Relaxed structures from a DFT study of gaseous SiF(OMe)3; name: fluorotrimethoxysilane

They can include metastable forms and fragments. An ion may have rearranged or come apart. Learned potentials proposed many of the starting structures.

The neutral form of SiF(OMe)3 (3 C, 1 F, 9 H, 3 O and 1 Si atoms, singlet), relaxed in ωB97X-D3(BJ):
17
pbc="F F F"
Si -0.017 -0.068 -0.038
F -0.368 -1.476 -0.721
C 0.259 -1.115 2.409
O -0.347 -0.165 1.542
H 1.349 -0.96 2.46
H -0.167 -0.983 3.414
H 0.058 -2.146 2.071
C -2.343 1.058 -0.723
O -0.922 1.08 -0.731
H -2.702 1.929 -1.29
H -2.73 1.118 0.307
H -2.73 0.141 -1.198
C 2.15 0.319 -1.556
O 1.555 0.235 -0.268
H 1.723 1.157 -2.132
H 3.228 0.491 -1.425
H 2.005 -0.615 -2.123

The cation of SiF(OMe)3 (3 C, 1 F, 9 H, 3 O and 1 Si atoms, charge +1, doublet), relaxed in ωB97X-D3(BJ):
17
pbc="F F F"
Si 0.077 -0.505 -0.154
F 0.255 -1.934 -0.765
C 0.037 -1.213 2.524
O -0.343 -0.443 1.363
H 0.939 -0.769 2.967
H -0.794 -1.159 3.238
H 0.221 -2.26 2.244
C -2.112 1.178 -0.531
O -1.323 0.135 -0.989
H -2.148 1.948 -1.331
H -1.817 1.555 0.457
H -3.153 0.77 -0.527
C 2.078 0.528 -1.76
O 1.129 0.568 -0.673
H 1.808 1.313 -2.48
H 3.069 0.744 -1.338
H 2.076 -0.457 -2.246
